Relaxed structures: amorphous SiO2/HfO2 with an oxide layer of 75% Sm and 25% Dy

Each slab has the added oxide between SiO2 below and HfO2 above. Learned potentials melted, quenched and relaxed it. DFT then relaxed only its middle, for up to 12 steps.

A slab (Dy2Hf24O108Si24Sm6), relaxed in r2SCAN:
164
Lattice="10.5 0 0 0 10.5 0 0 0 29" pbc="T T F"
O 5.556 5.339 5.133
O 2.915 6.08 5.16
O 3.831 10.454 5.173
O 4.749 7.971 5.254
O 6.627 9.704 5.277
O 1.243 9.675 5.407
Si 4.431 6.442 5.639
O 7.293 3.114 5.685
O 9.223 9.119 5.675
Si 5.069 9.499 5.712
O 1.045 4.351 5.794
O 0.517 7.113 5.792
Si 2.395 0.167 5.971
O 1.891 1.73 6.026
Si 1.555 5.878 6.05
O 9.864 2.401 6.097
Si 6.113 4.17 6.132
Si 0.204 8.68 6.184
Si 7.862 9.688 6.353
Si 0.844 2.901 6.53
O 4.822 3.277 6.604
Si 8.362 2.306 6.663
O 8.015 0.734 6.842
O 4.457 6.346 7.253
O 5.171 9.845 7.312
O 6.718 4.893 7.471
O 2.683 10.059 7.458
O 1.917 5.953 7.631
O 7.599 8.615 7.568
O 0.293 8.938 7.791
O 8.348 3.036 8.134
O 0.941 3.118 8.144
Si 4.509 2.993 8.184
Si 3.371 5.82 8.316
Si 4.021 10.445 8.293
O 3.85 1.557 8.383
Si 7.117 3.914 8.714
O 3.652 4.265 8.733
O 5.894 2.907 9.028
Si 7.997 8.562 9.169
Si 0.306 8.908 9.391
Si 0.29 3.107 9.632
O 9.488 7.954 9.559
O 8.005 10.141 9.641
O 3.446 6.565 9.703
O 1.833 8.697 9.828
O 4.132 9.755 9.758
O 9.668 1.979 9.854
O 10.157 4.598 9.861
O 7.354 4.838 10.012
O 7.076 7.507 9.992
O 10.488 10.197 10.324
Si 9.101 0.567 10.46
O 1.438 2.985 10.803
Si 3.024 9.173 10.811
Si 7.355 6.19 10.946
O 1.022 6.602 10.966
Si 10.288 5.563 11.139
Si 2.658 6.484 11.106
O 8.898 6.216 11.593
O 2.871 5.033 11.809
O 3.274 7.841 11.754
O 2.717 10.321 11.895
O 8.653 0.807 11.959
Si 1.75 3.853 12.157
O 6.356 6.138 12.178
O 0.322 4.685 12.456
O 2.349 3.028 13.361
Si 3.173 0.043 13.452
Sm 10.046 0.288 13.569
O 4.286 1.19 13.571
Sm 4.692 3.373 13.838
O 9.389 8.543 13.833
O 1.748 0.271 14.269
O 4.257 5.581 14.272
Sm 6.192 6.678 14.324
O 3.883 9.32 14.254
O 10.078 2.224 14.625
Sm 10.057 6.142 14.567
O 6.391 2.287 14.828
O 7.877 5.207 14.803
O 6.881 8.859 14.847
O 1.491 7.213 15.025
Si 8.484 8.851 15.153
Sm 5.551 0.228 15.396
O 1.07 4.593 15.364
Dy 1.587 2.409 15.543
Sm 8.278 3.093 15.557
Hf 2.756 5.719 15.595
O 8.976 10.334 15.669
O 3.649 3.667 15.904
Dy 2.361 9.061 15.881
O 8.832 7.514 16.042
O 3.814 7.384 16.274
O 3.415 0.665 16.351
O 0.447 1.668 17.45
O 8.093 1.986 17.533
O 10.441 5.95 17.668
O 0.319 9.124 17.678
O 5.504 9.678 17.652
O 5.423 2.13 17.759
Hf 4.303 3.827 17.838
O 5.428 5.632 17.765
Hf 9.273 0.428 17.899
O 2.785 5.434 17.866
O 8.15 9.252 17.871
Hf 9.373 7.607 18.017
O 3.029 9.116 18.049
Hf 3.963 0.549 18.281
Hf 3.975 7.235 18.256
O 2.889 2.601 18.465
Hf 1.115 5.723 19.212
O 7.777 7.188 19.172
Hf 1.179 2.048 19.31
Hf 6.837 2.203 19.265
O 7.765 3.998 19.269
Hf 6.666 9.29 19.255
Hf 6.649 5.564 19.409
Hf 1.456 9.148 19.389
O 7.859 0.492 19.546
O 2.459 0.42 19.647
O 2.451 7.286 19.575
O 10.444 0.374 19.725
O 0.417 3.9 19.749
O 5.326 0.452 19.849
O 5.175 3.945 19.782
O 5.303 7.548 19.751
O 10.481 7.479 19.804
O 1.182 2.181 21.454
O 6.432 2.181 21.452
O 1.183 5.682 21.456
O 6.433 5.683 21.454
O 1.186 9.176 21.459
O 6.434 9.179 21.455
O 3.906 2.189 21.648
O 9.155 2.18 21.646
O 3.904 5.692 21.65
O 3.906 9.187 21.649
O 9.157 9.181 21.649
O 9.156 5.684 21.65
Hf 5.021 0.437 21.936
Hf 10.271 0.432 21.937
Hf 5.021 3.94 21.936
Hf 10.271 3.933 21.937
Hf 5.023 7.438 21.938
Hf 10.275 7.433 21.941
Hf 2.435 2.188 23.038
Hf 7.683 2.181 23.037
Hf 2.435 5.688 23.042
Hf 7.686 5.682 23.039
Hf 2.438 9.185 23.043
Hf 7.687 9.181 23.039
O 1.14 0.438 23.412
O 6.388 0.435 23.411
O 1.139 3.938 23.412
O 6.389 3.936 23.41
O 1.144 7.432 23.417
O 6.394 7.433 23.412
O 3.581 0.439 23.461
O 8.831 0.431 23.461
O 3.582 3.939 23.462
O 8.831 3.93 23.46
O 3.587 7.44 23.469
O 8.835 7.433 23.467

A slab (Dy2Hf24O108Si24Sm6), relaxed in r2SCAN:
164
Lattice="10.5 0 0 0 10.5 0 0 0 29" pbc="T T F"
O 7.792 6.409 5.179
O 9.318 0.576 5.293
O 6.5 4.325 5.332
O 5.131 6.697 5.287
O 0.735 9.336 5.316
O 4.4 3.028 5.369
O 9.634 3.344 5.463
O 7.236 1.981 5.618
O 1.735 3.892 5.554
O 2.828 7.731 5.576
O 10.344 5.91 5.67
Si 6.416 5.857 5.753
Si 5.953 2.95 5.934
O 9.013 8.357 5.932
Si 8.843 1.992 5.953
Si 9.833 9.723 6.029
Si 0.259 4.372 6.073
Si 9.035 6.769 6.134
Si 2.049 9.017 6.174
Si 3.193 3.701 6.282
O 2.794 10.474 6.281
Si 3.943 6.858 6.389
O 3.531 5.275 6.763
O 3.059 2.506 7.404
O 6.294 5.914 7.383
O 9.304 1.963 7.522
O 5.747 2.725 7.523
Si 2.815 0.906 7.634
O 4.352 7.884 7.626
O 9.842 10.011 7.629
O 0.318 4.396 7.701
O 8.743 6.346 7.707
O 1.593 8.544 7.657
O 1.346 0.961 8.325
Si 10.226 0.905 8.356
O 3.918 0.04 8.519
Si 7.461 5.685 8.485
O 7.516 4.09 8.802
Si 4.269 8.97 8.844
Si 6.164 3.145 9.026
O 1.43 6.416 9.074
Si 0.871 4.907 9.158
Si 1.642 7.998 9.163
O 5.737 8.95 9.522
O 4.825 3.765 9.717
O 2.097 4.008 9.724
O 7.005 6.546 9.738
O 3.084 8.398 9.803
O 9.845 0.959 9.909
O 6.716 1.94 9.94
O 0.48 8.726 9.994
O 10.12 4.974 10.241
O 8.313 8.707 10.225
Si 6.84 8.062 10.256
Si 3.455 3.802 10.646
Si 9.744 8.597 11.001
Si 9.932 0.94 11.531
Si 6.963 1.687 11.521
O 3.266 2.566 11.649
O 3.581 5.14 11.587
Si 9.658 5.573 11.687
O 9.914 7.17 11.757
O 6.391 7.769 11.799
O 8.556 1.754 11.948
O 6.248 0.346 11.993
O 8.018 5.423 11.984
O 9.734 9.865 12.011
O 0.617 1.647 12.262
O 6.44 2.867 12.512
Si 6.959 6.486 12.694
O 10.197 4.646 12.887
Si 4.102 5.367 13.12
O 5.746 5.537 13.125
Sm 4.581 1.754 13.373
Sm 1.429 3.209 13.569
Dy 8.274 3.568 13.651
O 3.443 6.663 13.735
Dy 6.741 9.47 13.658
O 7.673 7.316 13.84
O 3.735 3.991 13.96
O 4.878 10.293 14.308
O 7.674 0.542 14.85
O 2.577 1.73 14.872
O 9.768 2.624 15.008
O 7.919 4.708 15.479
Sm 4.112 7.548 15.623
O 5.546 2.557 15.668
O 6.105 8.527 15.706
O 1.797 4.259 15.868
Hf 3.686 3.655 16.141
O 4.971 5.254 16.1
Sm 7.777 7.038 16.137
Hf 8.92 1.148 16.192
O 9.818 7.685 16.259
O 10.477 10.367 16.357
Sm 5.519 0.219 16.453
Hf 1.913 0.745 16.489
O 3.176 9.565 16.496
Hf 6.57 4.025 16.892
Sm 10.257 4.151 16.86
O 3.505 1.837 17.294
O 0.702 2.169 17.543
O 8.273 2.807 17.498
O 7.509 0.473 17.597
Hf 10.091 8.814 17.834
O 4.287 7.395 17.89
O 7.232 5.55 18.002
O 1.36 7.819 18.082
O 4.891 3.767 18.203
O 8.16 8.162 18.157
Hf 3.202 9.034 18.513
O 1.734 10.41 18.526
O 9.996 5.452 18.708
O 4.617 10.473 18.751
O 9.676 0.129 19.102
Hf 4.397 1.95 19.205
O 2.666 5.235 19.206
Hf 8.098 1.454 19.293
Hf 0.789 1.428 19.447
Hf 4.415 6.162 19.42
Hf 8.104 6.678 19.422
Hf 1.073 6.393 19.473
O 6.316 2.245 19.906
O 2.626 2.329 19.969
O 9.681 2.568 19.953
O 6.21 7.195 19.98
O 2.972 7.673 20.033
O 9.895 7.712 19.96
O 1.012 1.164 21.597
O 4.509 1.165 21.597
O 8.01 1.166 21.598
O 1.012 6.415 21.589
O 4.512 6.416 21.589
O 8.013 6.416 21.59
O 1.012 3.691 21.787
O 4.509 3.691 21.784
O 8.011 3.692 21.786
O 1.011 8.943 21.786
O 4.517 8.944 21.785
O 8.015 8.945 21.783
Hf 2.76 2.574 22.079
Hf 6.259 2.576 22.076
Hf 9.76 2.576 22.078
Hf 2.764 7.828 22.069
Hf 6.265 7.828 22.07
Hf 9.762 7.827 22.072
Hf 1.013 5.163 23.174
Hf 4.511 5.164 23.172
Hf 8.012 5.164 23.174
Hf 1.012 10.411 23.18
Hf 4.514 10.411 23.179
Hf 8.014 10.412 23.18
O 2.76 6.456 23.542
O 6.262 6.459 23.544
O 9.764 6.457 23.546
O 2.76 1.204 23.555
O 6.257 1.208 23.552
O 9.764 1.206 23.552
O 2.762 4.014 23.604
O 6.259 4.018 23.598
O 9.761 4.016 23.601
O 2.765 9.262 23.599
O 6.267 9.265 23.601
O 9.76 9.263 23.604

A slab (Dy2Hf24O108Si24Sm6), relaxed in r2SCAN:
164
Lattice="10.5 0 0 0 10.5 0 0 0 29" pbc="T T F"
O 3.676 7.601 5.124
O 5.307 5.463 5.339
O 3.082 10.198 5.258
O 2.122 2.226 5.42
O 2.661 4.949 5.414
O 0.123 4.007 5.616
O 5.762 9.239 5.631
Si 3.829 6.07 5.721
O 0.396 0.261 5.848
Si 4.127 9.036 5.803
O 7.866 4.524 5.873
O 7.292 7.121 5.864
O 8.358 9.813 5.928
Si 1.979 0.696 5.996
O 8.884 2.026 5.974
Si 1.704 3.715 5.977
Si 6.698 5.622 6.22
Si 9.169 3.607 6.298
Si 7.172 8.71 6.297
Si 9.377 0.523 6.426
O 3.804 6.419 7.304
O 4.008 9.13 7.42
O 2.336 0.606 7.591
O 1.901 3.538 7.58
O 6.119 5.39 7.772
O 9.402 3.874 7.883
O 7.287 8.563 7.93
O 9.405 0.626 8.053
O 8.967 6.445 8.167
Si 3.455 10.267 8.415
Si 4.685 5.792 8.495
Si 9.754 5.168 8.788
O 0.86 5.498 8.84
Si 8.414 7.812 8.841
O 4.608 0.813 8.938
O 3.78 4.464 8.89
Si 2.1 4.331 9.032
O 9.632 8.853 9.28
Si 9.739 10.486 9.467
O 2.843 9.479 9.691
O 1.463 3.009 9.78
O 4.625 6.555 9.925
O 0.669 0.472 10.146
O 7.762 7.268 10.245
O 9.303 5.084 10.364
Si 4.619 1.173 10.526
O 8.65 0.488 10.562
Si 1.558 1.754 10.697
O 2.292 5.128 10.714
O 5.354 2.571 10.927
O 6.799 4.832 10.878
O 3.059 1.28 11.096
Si 3.678 5.892 11.109
Si 7.996 5.895 11.097
O 5.378 10.423 11.226
Sm 1.821 8.926 11.62
Si 5.823 3.884 11.769
Si 8.846 0.183 12.142
O 0.887 2.332 12.064
O 4.555 4.886 12.095
O 3.15 7.066 12.064
Sm 0.312 5.326 12.267
O 10.124 9.776 12.469
O 8.602 6.104 12.556
Si 5.961 9.729 12.552
O 7.567 9.892 12.679
O 5.671 8.223 12.897
O 8.94 1.635 12.954
O 0.603 7.279 13.03
O 6.607 3.482 13.115
Si 10.474 2.192 13.365
O 3.022 9.363 13.455
O 5.359 0.226 13.764
O 10.02 3.689 13.811
Sm 4.154 7.21 14.112
Dy 9.551 8.355 14.224
O 0.596 1.205 14.411
Hf 7.969 3.203 14.512
Si 3.92 10.203 14.451
O 3.324 0.923 15.229
O 8.541 10.278 15.261
O 5.677 5.965 15.498
O 4.593 9.164 15.544
O 8.002 7.488 15.647
O 6.659 2.425 15.823
O 8 4.756 15.751
O 0.371 9.108 15.843
Sm 6.477 0.202 15.934
Hf 10.206 0.59 16.075
O 3.685 3.533 16.088
Si 7.201 6.156 16.053
O 9.029 2.287 16.222
O 3.298 6.823 16.239
Hf 4.245 5.181 16.917
Hf 3.29 1.845 16.957
O 1.159 2.041 16.961
Hf 7.692 3.218 17.566
O 7.129 6.244 17.685
Sm 4.041 8.513 17.72
O 5.066 1.171 17.791
O 2.44 10.241 17.899
O 5.888 4.128 17.987
O 2.362 4.825 18.024
Dy 0.809 8.608 17.955
O 6.169 9.428 17.992
O 9.616 10.157 17.983
O 9.504 4.095 18.226
Sm 8.044 8.225 18.292
Hf 0.945 3.369 18.424
O 4.566 6.476 18.631
O 9.976 7.036 18.559
O 7.688 1.629 18.857
O 2.801 2.317 18.972
O 2.363 7.668 19.132
Hf 5.979 0.367 19.415
Hf 6.117 5.497 19.586
Hf 2.287 0.572 19.728
Hf 9.383 0.62 19.718
O 0.406 1.901 19.727
Hf 9.319 5.574 19.71
Hf 2.701 5.839 19.705
O 7.67 6.855 20.005
O 7.703 4.285 20.126
O 0.784 4.789 20.136
O 0.626 9.831 20.116
O 7.731 9.847 20.134
O 4.186 10.085 20.062
O 4.288 4.659 20.275
O 2.462 0.488 21.811
O 5.962 0.491 21.806
O 9.453 0.49 21.808
O 2.464 5.739 21.816
O 5.966 5.742 21.818
O 9.455 5.74 21.82
O 2.466 3.211 22.005
O 5.963 3.213 22.01
O 9.461 3.214 22.008
O 2.465 8.46 22.007
O 5.968 8.46 22.01
O 9.464 8.46 22.007
Hf 0.715 4.327 22.297
Hf 4.215 4.327 22.298
Hf 7.712 4.33 22.301
Hf 0.714 9.575 22.293
Hf 4.217 9.574 22.291
Hf 7.714 9.576 22.291
Hf 2.464 1.738 23.395
Hf 5.963 1.736 23.394
Hf 9.46 1.739 23.393
Hf 2.465 6.99 23.399
Hf 5.966 6.989 23.404
Hf 9.463 6.991 23.403
O 0.707 0.443 23.764
O 4.216 0.44 23.764
O 7.709 0.443 23.765
O 0.715 2.883 23.817
O 4.212 2.883 23.824
O 7.712 2.885 23.824
O 0.715 5.693 23.771
O 4.215 5.693 23.773
O 7.712 5.693 23.782
O 0.715 8.136 23.822
O 4.215 8.135 23.822
O 7.717 8.138 23.826

A slab (Dy2Hf24O108Si24Sm6), relaxed in r2SCAN:
164
Lattice="10.5 0 0 0 10.5 0 0 0 29" pbc="T T F"
O 2.317 4.683 5.174
O 10.159 4.002 5.336
O 4.77 3.497 5.367
O 4.715 6.122 5.445
O 7.372 3.883 5.726
Si 3.841 4.795 5.766
O 1.594 2.268 5.948
Si 1.159 3.825 5.963
O 6.919 7.622 5.978
O 6.469 1.469 6.2
O 2.811 0.039 6.32
Si 6.066 3.047 6.25
Si 8.874 3.632 6.288
O 8.157 9.908 6.321
Si 5.41 7.195 6.455
O 4.389 8.449 6.523
O 8.982 2.022 6.581
O 9.612 7.793 6.735
Si 7.846 0.887 6.877
Si 8.081 8.376 6.862
Si 2.26 1.358 7.097
Si 3.17 9.232 7.213
O 3.602 4.779 7.365
O 1.856 8.238 7.38
O 1.033 4.197 7.549
O 8.996 4.578 7.611
O 5.712 3.369 7.822
O 3.384 2.216 7.909
Si 0.318 7.854 7.856
O 5.585 6.609 7.97
O 1.217 0.791 8.199
Si 4.162 3.597 8.308
O 7.567 8.204 8.421
O 7.768 0.681 8.463
Si 10.361 4.846 8.463
O 0.245 6.421 8.629
O 3.718 9.927 8.59
O 10.392 9.069 8.832
Sm 6.921 5.481 9.341
Si 7.461 9.677 9.3
Si 0.544 10.441 9.412
O 4.319 4.098 9.825
O 5.973 9.914 9.815
O 10.178 4.197 9.922
O 9.873 0.864 10.047
Si 4.39 9.928 10.029
O 8.564 6.576 10.302
O 3.877 8.549 10.647
O 8.291 9.294 10.636
O 1.399 9.953 10.718
O 2.047 3.901 10.88
O 5.692 6.474 10.87
O 4.005 0.659 10.985
O 7.08 4.038 11.21
Si 3.481 4.556 11.173
O 3.117 6.176 11.222
Si 0.509 3.916 11.29
Si 4.379 7.234 11.345
Si 8.727 7.805 11.291
Si 9.715 1.251 11.604
O 0.246 2.442 11.832
O 10.29 8.068 11.757
O 8.249 1.684 12.064
Si 0.767 9.31 12.108
O 5.757 1.986 12.337
Si 7.101 2.845 12.271
Si 4.523 0.972 12.508
O 4.191 4.227 12.549
O 10.242 0.066 12.639
O 0.179 4.864 12.58
O 7.784 7.581 12.589
O 4.637 7.452 12.924
Sm 6.334 5.721 13.01
O 1.798 8.944 13.265
O 5.033 10.17 13.323
O 3.35 1.559 13.463
O 7.28 3.631 13.711
Sm 2.724 6.859 13.933
Si 0.179 4.394 14.166
Sm 6.86 8.95 14.163
O 10.093 2.899 14.435
O 1.681 4.717 14.738
O 4.48 5.481 14.684
Dy 3.675 3.375 14.769
Sm 10.144 0.723 15.049
O 6.639 6.95 15.008
O 9.621 5.209 15.1
O 8.939 9.273 15.228
Dy 3.623 10.459 15.154
Hf 8.246 3.563 15.58
O 3.247 8.12 15.68
O 7.943 1.579 15.773
O 1.698 1.229 15.891
O 4.788 1.721 15.871
O 5.653 9.718 15.981
Hf 5.54 5.936 16.28
O 6.801 4.478 16.472
Hf 6.319 0.779 16.853
O 4.183 4.296 16.856
O 0.764 7.785 16.961
Hf 9.4 8.668 17.053
Sm 0.26 5.372 17.214
O 9.206 3.558 17.411
O 10.34 0.038 17.453
O 8.739 6.796 17.454
Hf 2.698 7.976 17.542
O 2.747 10.1 17.748
O 4.803 7.127 17.786
O 7.853 10.073 17.817
Hf 1.362 1.343 17.916
O 1.635 3.35 17.866
O 2.317 6.024 18.194
Hf 3.285 4.336 18.48
O 5.338 0.817 18.627
Hf 9.021 0.148 19.306
O 10.28 1.78 19.304
O 9.574 8.616 19.304
Hf 8.954 3.434 19.388
O 10.072 5.202 19.396
Hf 8.629 6.749 19.43
Hf 3.84 10.478 19.418
O 3.48 8.43 19.61
O 2.471 1.37 19.738
O 4.611 5.126 19.75
Hf 5.023 7.014 19.775
O 6.903 7.941 19.83
O 7.763 1.657 19.874
O 7.55 5.002 19.905
O 3.533 3.267 21.535
O 8.784 3.264 21.539
O 3.529 6.774 21.533
O 8.781 6.763 21.537
O 3.535 10.265 21.531
O 8.786 10.259 21.539
O 1.008 3.267 21.727
O 6.26 3.266 21.733
O 1.004 6.768 21.727
O 6.255 6.766 21.73
O 1.009 10.266 21.726
O 6.261 10.265 21.732
Hf 2.126 1.516 22.016
Hf 7.375 1.515 22.025
Hf 2.122 5.019 22.018
Hf 7.372 5.017 22.023
Hf 2.124 8.517 22.015
Hf 7.374 8.515 22.023
Hf 4.788 3.265 23.119
Hf 10.04 3.264 23.12
Hf 4.785 6.767 23.118
Hf 10.038 6.765 23.119
Hf 4.788 10.264 23.117
Hf 10.043 10.262 23.119
O 0.689 1.514 23.54
O 3.497 1.518 23.488
O 5.937 1.515 23.545
O 8.749 1.517 23.494
O 0.687 5.016 23.542
O 3.493 5.021 23.489
O 5.934 5.016 23.545
O 8.747 5.017 23.493
O 0.689 8.516 23.542
O 3.496 8.522 23.489
O 5.936 8.513 23.545
O 8.747 8.514 23.495

A slab (Dy2Hf24O108Si24Sm6), relaxed in r2SCAN:
164
Lattice="10.5 0 0 0 10.5 0 0 0 30" pbc="T T F"
O 1.498 8.148 5.482
O 4.139 8.991 5.612
O 9.318 9.075 5.584
O 3.448 6.298 5.902
O 6.758 9.815 5.851
Si 2.994 7.885 6.085
Si 0.307 8.926 6.273
O 0.81 10.486 6.376
Si 5.265 9.789 6.538
Si 8.231 9.89 6.51
O 5.073 0.924 6.712
O 8.931 0.849 6.902
O 4.364 3.748 6.942
O 0.397 2.699 7.154
Si 3.603 5.219 7.163
Si 0.012 1.104 7.265
Si 4.455 2.186 7.549
O 2.082 4.79 7.593
O 2.952 1.601 7.748
O 2.825 8.132 7.693
O 10.45 8.149 7.691
O 5.263 8.869 7.915
O 8.076 9.159 7.943
Si 1.056 3.74 8.263
O 4.382 6.175 8.27
O 8.307 6.559 8.362
Si 9.045 8.014 8.521
Si 4.171 7.804 8.551
O 0.596 0.721 8.763
O 5.297 2.321 8.948
O 8.326 2.782 8.902
Si 2.056 1.378 9.081
O 6.665 4.502 9.063
O 10.365 4.466 9.069
Si 6.747 2.896 9.442
O 1.76 2.935 9.515
Si 7.506 5.78 9.566
Si 9.229 3.695 9.929
O 3.966 8.207 10.069
O 9.327 8.336 10.074
O 2.918 0.632 10.179
O 6.602 6.821 10.395
O 8.522 5.011 10.603
O 6.991 2.166 10.879
O 9.55 2.703 11.203
O 8.861 0.129 11.448
Si 9.133 9.017 11.538
Si 3.727 8.362 11.658
Si 3.016 0.825 11.809
Si 8.293 1.642 11.781
Si 6.578 7.31 11.949
O 2.423 7.477 11.98
O 4.118 1.987 12.163
O 7.761 8.375 12.156
O 3.538 9.848 12.249
O 5.112 7.841 12.322
O 1.609 1.284 12.385
O 10.444 8.551 12.401
Sm 1.008 3.381 12.676
O 0.455 5.876 12.732
O 6.835 6.025 12.929
Si 1.065 7.384 12.882
O 7.956 1.899 13.29
Si 4.132 2.8 13.601
O 5.417 3.893 13.638
O 2.829 3.692 13.759
Si 5.946 5.353 14.17
Sm 9.201 5.583 14.206
O 10.189 3.203 14.449
O 1.461 7.722 14.418
O 4.524 1.728 14.737
O 8.87 7.616 14.802
O 5.006 6.389 14.891
Sm 6.845 2.537 15.188
O 7.155 4.982 15.205
Dy 0.027 8.924 15.678
O 10.301 0.753 15.839
Si 10.231 2.394 15.87
O 6.713 0.474 16.09
Sm 3.266 7.179 16.22
O 9.863 5.482 16.306
Sm 7.233 7.342 16.362
O 8.82 2.636 16.705
O 0.919 3.218 16.71
Sm 4.581 0.665 16.758
O 1.997 5.576 16.925
O 5.292 8.437 16.954
O 1.791 8.708 17.001
O 5.474 2.724 17.081
Si 0.605 4.849 17.056
O 8.858 8.772 17.149
Dy 8.374 0.441 17.316
O 3.485 1.856 18.644
O 0.185 4.607 18.681
O 3.578 7.232 18.695
O 7.181 7.183 18.687
O 7.351 1.833 18.799
O 3.75 9.8 18.784
O 3.668 4.38 18.94
O 7.145 4.408 18.878
O 0.123 7.299 18.888
O 0.011 9.848 18.918
O 7.135 9.75 18.91
O 0.109 2.07 18.951
Hf 5.39 3.201 18.982
Hf 5.348 8.428 19.024
Hf 1.831 8.475 19.048
Hf 1.941 3.088 19.174
Hf 8.86 3.149 19.209
Hf 8.918 8.408 19.235
Hf 3.641 5.834 20.342
Hf 0.131 0.635 20.439
Hf 3.643 0.561 20.362
Hf 7.112 0.577 20.449
O 5.369 1.728 20.419
Hf 7.096 5.803 20.358
Hf 0.167 5.894 20.398
O 5.38 6.967 20.479
O 8.851 6.922 20.649
O 1.917 6.966 20.58
O 1.938 1.745 20.663
O 8.867 1.743 20.724
O 1.818 4.42 20.777
O 8.971 4.427 20.786
O 5.42 4.473 20.835
O 1.91 9.709 20.758
O 5.372 9.696 20.828
O 8.863 9.693 20.869
O 0.144 0.338 22.506
O 3.63 0.331 22.5
O 7.149 0.333 22.506
O 0.146 5.587 22.501
O 3.646 5.583 22.504
O 7.128 5.586 22.506
O 0.14 3.064 22.703
O 3.639 3.054 22.687
O 7.134 3.06 22.693
O 0.144 8.31 22.693
O 3.643 8.306 22.695
O 7.146 8.31 22.703
Hf 1.892 4.177 22.984
Hf 5.385 4.18 22.988
Hf 8.887 4.175 22.986
Hf 1.893 9.428 22.986
Hf 5.392 9.421 22.985
Hf 8.896 9.429 22.992
Hf 0.141 1.591 24.09
Hf 3.636 1.59 24.082
Hf 7.137 1.593 24.084
Hf 0.144 6.844 24.084
Hf 3.642 6.84 24.088
Hf 7.141 6.839 24.09
O 5.387 0.299 24.448
O 1.888 0.299 24.462
O 8.894 0.301 24.463
O 1.894 2.742 24.512
O 5.384 2.74 24.512
O 8.883 2.741 24.512
O 5.387 5.548 24.466
O 1.894 5.55 24.456
O 8.889 5.55 24.452
O 1.892 7.992 24.514
O 5.391 7.99 24.515
O 8.897 7.99 24.515

A slab (Dy2Hf24O108Si24Sm6), relaxed in r2SCAN:
164
Lattice="10.5 0 0 0 10.5 0 0 0 29" pbc="T T F"
O 9.98 6.447 5.103
O 8.835 9.25 5.124
O 1.002 4.284 5.449
O 8.344 1.584 5.53
Si 9.176 7.733 5.742
O 8.813 4.104 5.845
O 4.013 0.08 5.905
O 3.7 4.014 5.867
Si 10.143 5.045 5.943
O 7.734 7.048 5.934
O 5.351 8.254 5.897
O 2.123 1.965 5.97
Si 8.335 0.041 6.053
O 6.27 3.27 6.115
Si 2.203 3.553 6.275
O 1.362 9.98 6.329
Si 7.845 2.907 6.366
O 6.756 10.362 6.392
O 5.545 5.747 6.485
Si 5.262 9.753 6.521
Si 2.582 0.539 6.557
Si 6.294 7.138 6.615
Si 5.084 4.227 6.683
O 10.095 8.07 7.038
O 9.394 0.018 7.308
Si 0.196 9.522 7.394
O 10.331 5.324 7.546
O 1.98 3.914 7.863
O 7.871 2.614 7.981
O 4.989 9.603 8.108
O 2.798 0.661 8.156
O 6.611 7.559 8.162
O 4.756 4.007 8.252
Si 0.583 4.335 8.592
O 10.26 2.956 8.765
O 0.914 9.46 8.842
Si 6.059 8.803 9.066
Si 8.759 2.687 9.301
Si 2.233 10.219 9.366
O 7.175 9.862 9.509
Si 4.885 4.642 9.764
O 8.911 1.277 10.047
O 6.358 5.284 10.024
O 3.892 5.996 9.954
O 2.962 8.826 10.003
O 0.872 4.819 10.111
O 8.372 3.773 10.408
O 5.394 8.147 10.381
O 1.622 0.654 10.507
Si 7.668 0.405 10.648
Si 3.904 7.546 10.598
O 4.625 3.408 10.819
Si 7.619 5.1 11.049
O 6.55 1.481 11.084
O 8.793 6.204 11.134
O 4.069 0.696 11.224
Sm 0.898 2.535 11.441
Dy 0.325 6.526 11.491
Si 5.023 1.915 11.584
O 8.381 10.028 11.771
O 0.247 8.622 11.95
O 3.447 7.455 12.132
Sm 2.454 9.937 12.285
O 7.051 4.948 12.558
Si 9.715 9.691 12.612
O 0.228 0.429 12.931
O 10.035 2.992 13.067
O 5.027 2.199 13.185
O 2.203 1.982 13.287
O 0.504 5.755 13.501
Sm 4.895 5.849 13.667
O 8.996 9.152 13.969
Sm 8.806 4.591 14.104
O 3.524 10.131 14.122
O 2.992 4.887 14.168
Hf 0.619 1.934 14.548
Si 1.499 5.119 14.66
Hf 3.989 1.491 14.771
O 0.706 3.842 15.249
O 6.207 4.934 15.279
O 8.019 2.971 15.364
O 4.664 7.155 15.4
Si 9.515 9.534 15.446
O 0.388 8.547 15.517
O 9.996 0.575 15.595
O 2.171 1.335 15.892
O 9.244 6.21 15.919
O 1.46 6.258 15.937
Si 6.67 3.533 16.015
Sm 3.463 8.88 15.984
O 4.868 0.123 16.148
O 5.321 2.631 16.065
Si 0.058 7.104 16.183
O 8.561 9.261 16.674
Dy 5.201 5.888 17.252
O 7.156 4.291 17.468
Sm 8.925 0.741 17.839
O 0.119 2.275 17.808
O 3.312 4.795 17.769
O 0.045 7.368 17.807
O 7.026 7.018 17.921
O 3.456 7.384 17.868
Hf 5.105 0.902 17.959
Hf 1.785 1.143 17.965
O 6.924 1.723 18.011
O 3.55 2.177 18.012
O 0.062 4.926 18.07
Hf 8.672 5.803 18.095
O 3.187 10.08 18.22
Hf 1.825 5.939 18.349
O 0.521 10.124 18.47
O 5.561 9.644 18.947
Hf 6.971 3.212 19.425
O 5.381 4.503 19.357
Hf 7.016 8.339 19.429
Hf 3.717 8.544 19.448
Hf 10.485 3.409 19.472
Hf 3.624 3.55 19.467
Hf 10.327 8.61 19.479
O 8.585 9.627 19.465
O 8.604 4.49 19.581
O 8.828 7.11 19.827
O 1.724 2.017 19.873
O 5.226 1.983 19.946
O 8.846 2.031 19.907
O 1.831 4.633 19.854
O 1.778 7.523 19.854
O 5.253 7.323 19.978
O 0.015 3.176 21.559
O 3.514 3.174 21.562
O 7.019 3.179 21.564
O 0.02 8.425 21.571
O 3.529 8.428 21.57
O 7.025 8.43 21.574
O 0.02 0.651 21.753
O 3.52 0.652 21.759
O 7.021 0.655 21.766
O 0.02 5.904 21.757
O 3.52 5.905 21.757
O 7.02 5.906 21.764
Hf 1.769 1.77 22.044
Hf 8.772 1.77 22.047
Hf 5.269 1.77 22.05
Hf 1.771 7.021 22.052
Hf 5.272 7.022 22.056
Hf 8.772 7.024 22.057
Hf 0.018 4.434 23.142
Hf 3.517 4.435 23.143
Hf 7.019 4.435 23.148
Hf 0.022 9.688 23.149
Hf 3.522 9.686 23.151
Hf 7.022 9.688 23.155
O 1.767 3.145 23.512
O 5.267 3.145 23.517
O 8.769 3.146 23.516
O 1.774 8.396 23.521
O 5.272 8.398 23.526
O 8.772 8.397 23.529
O 1.768 0.338 23.575
O 5.268 0.338 23.58
O 8.775 0.339 23.577
O 1.769 5.584 23.573
O 5.266 5.584 23.579
O 8.771 5.585 23.577
